Relaxed structures: Zn0.375Cd0.625Se/MgSe0.75Te0.25 on InP(001)

Each layer is strained to the substrate's lattice, and an alloy is one quasirandom cell.

A superlattice of the two layers (Cd15Mg24Se42Te6Zn9), relaxed in r2SCAN:
96
Lattice="8.3226 0 0 0 8.3226 0 0 0 36.855" pbc="T T T"
Zn 0.029 0.079 0.706
Cd 8.32 4.127 0.675
Cd 4.146 0.129 0.838
Cd 4.167 4.014 0.799
Se 6.397 0.146 2.219
Se 1.933 0.141 2.258
Se 2.045 4.028 2.352
Se 6.281 4.036 2.355
Cd 2.033 6.276 3.726
Cd 6.293 6.297 3.713
Zn 6.313 2.048 3.782
Zn 2.015 2.054 3.801
Se 4.167 1.96 5.073
Se 8.32 2.081 5.247
Se 4.165 6.348 5.249
Se 8.32 6.241 5.385
Zn 4.161 0.037 6.621
Cd 4.16 4.105 6.642
Zn 0 0.029 6.653
Zn 8.319 4.133 6.661
Se 2.085 0.015 7.981
Se 6.236 0.015 7.98
Se 1.962 4.163 8.118
Se 6.356 4.163 8.117
Cd 2.022 2.038 9.665
Cd 6.292 2.039 9.661
Cd 2.025 6.302 9.678
Cd 6.29 6.3 9.674
Se 4.159 2.086 11.183
Se 4.16 6.239 11.233
Se 8.315 1.958 11.343
Se 8.315 6.374 11.393
Cd 4.17 0.028 12.812
Cd 4.159 4.134 12.823
Cd 8.319 4.141 12.823
Zn 8.298 0.035 12.864
Se 1.98 0.109 14.293
Se 6.33 0.097 14.338
Se 2.081 4.072 14.436
Se 6.236 4.059 14.441
Zn 2.07 2.041 15.813
Cd 2.06 6.306 15.842
Zn 6.255 2.052 15.85
Cd 6.255 6.267 15.876
Se 0.015 2.039 17.21
Se 4.148 2.014 17.2
Se 4.145 6.282 17.449
Se 0.011 6.277 17.485
Mg 0.094 4.081 18.749
Mg 4.065 4.091 18.734
Mg 4.171 0.053 18.899
Mg 8.312 0.081 18.881
Se 2.077 4.095 20.344
Se 2.068 0.054 20.369
Se 6.256 0.052 20.417
Te 6.244 4.09 20.392
Mg 1.981 6.229 21.764
Mg 2.079 2.079 21.937
Mg 6.357 6.334 21.943
Mg 6.242 1.969 22.121
Se 0.064 2.062 23.529
Se 4.098 2.063 23.527
Se 0.07 6.246 23.482
Te 4.106 6.244 23.486
Mg 0.113 4.166 25.009
Mg 0.129 8.304 25.025
Mg 4.041 0.091 25.136
Mg 4.05 4.055 25.122
Se 2.054 0.006 26.708
Te 6.272 0.004 26.703
Se 2.052 4.145 26.703
Te 6.271 4.15 26.702
Mg 2.071 2.068 28.222
Mg 2.086 6.245 28.199
Mg 6.242 2.079 28.471
Mg 6.239 6.237 28.457
Se 0.074 2.059 29.829
Se 4.082 2.063 29.848
Se 0.079 6.262 29.818
Se 4.084 6.255 29.835
Mg 0.033 0.003 31.348
Mg 0.138 4.158 31.265
Mg 4.029 4.167 31.319
Mg 4.126 8.312 31.381
Se 6.259 0.009 32.831
Se 2.06 0.001 32.9
Se 2.053 4.156 32.942
Te 6.274 4.164 32.892
Mg 2.059 2.057 34.431
Mg 1.949 6.261 34.406
Mg 6.26 1.95 34.5
Mg 6.385 6.387 34.477
Se 4.142 2.056 35.894
Se 0.018 1.97 35.991
Te 4.148 6.248 36.024
Se 0.026 6.381 36.113
